Relaxed crystal structures

Co7Si (Im-3m), relaxed in r2SCAN:
{"group": "Im-3m", "cell": {"a": 5.595}, "sites": [["Si", "2a", 0, 0, 0], ["Co", "6b", 0, 0.5, 0.5], ["Co", "8c", 0.25, 0.25, 0.25]]}

Co9Si (R-3m), relaxed in r2SCAN:
{"group": "R-3m", "cell": {"a": 3.944, "c": 24.256}, "sites": [["Si", "3a", 0, 0, 0], ["Co", "6c", 0, 0, 0.0979], ["Co", "6c", 0, 0, 0.2001], ["Co", "6c", 0, 0, 0.3017], ["Co", "6c", 0, 0, 0.4018], ["Co", "3b", 0, 0, 0.5]]}

Co8B (Fm-3m), relaxed in r2SCAN:
{"group": "Fm-3m", "cell": {"a": 7.197}, "sites": [["Co", "8c", 0.25, 0.25, 0.25], ["Co", "24e", 0.2642, 0, 0], ["B", "4a", 0, 0, 0]]}

Co7B (Im-3m), relaxed in r2SCAN:
{"group": "Im-3m", "cell": {"a": 5.486}, "sites": [["B", "2a", 0, 0, 0], ["Co", "6b", 0, 0.5, 0.5], ["Co", "8c", 0.25, 0.25, 0.25]]}

Co9Si (Imma), relaxed in r2SCAN:
{"group": "Imma", "cell": {"a": 7.848, "b": 2.813, "c": 19.868}, "sites": [["Si", "4e", 0, 0.25, 0.0566], ["Co", "4e", 0, 0.25, 0.8493], ["Co", "4e", 0, 0.25, 0.2524], ["Co", "4e", 0, 0.25, 0.6476], ["Co", "4e", 0, 0.25, 0.4519], ["Co", "8i", 0.2412, 0.25, 0.9492], ["Co", "8i", 0.2522, 0.25, 0.1514], ["Co", "4d", 0.25, 0.25, 0.75]]}
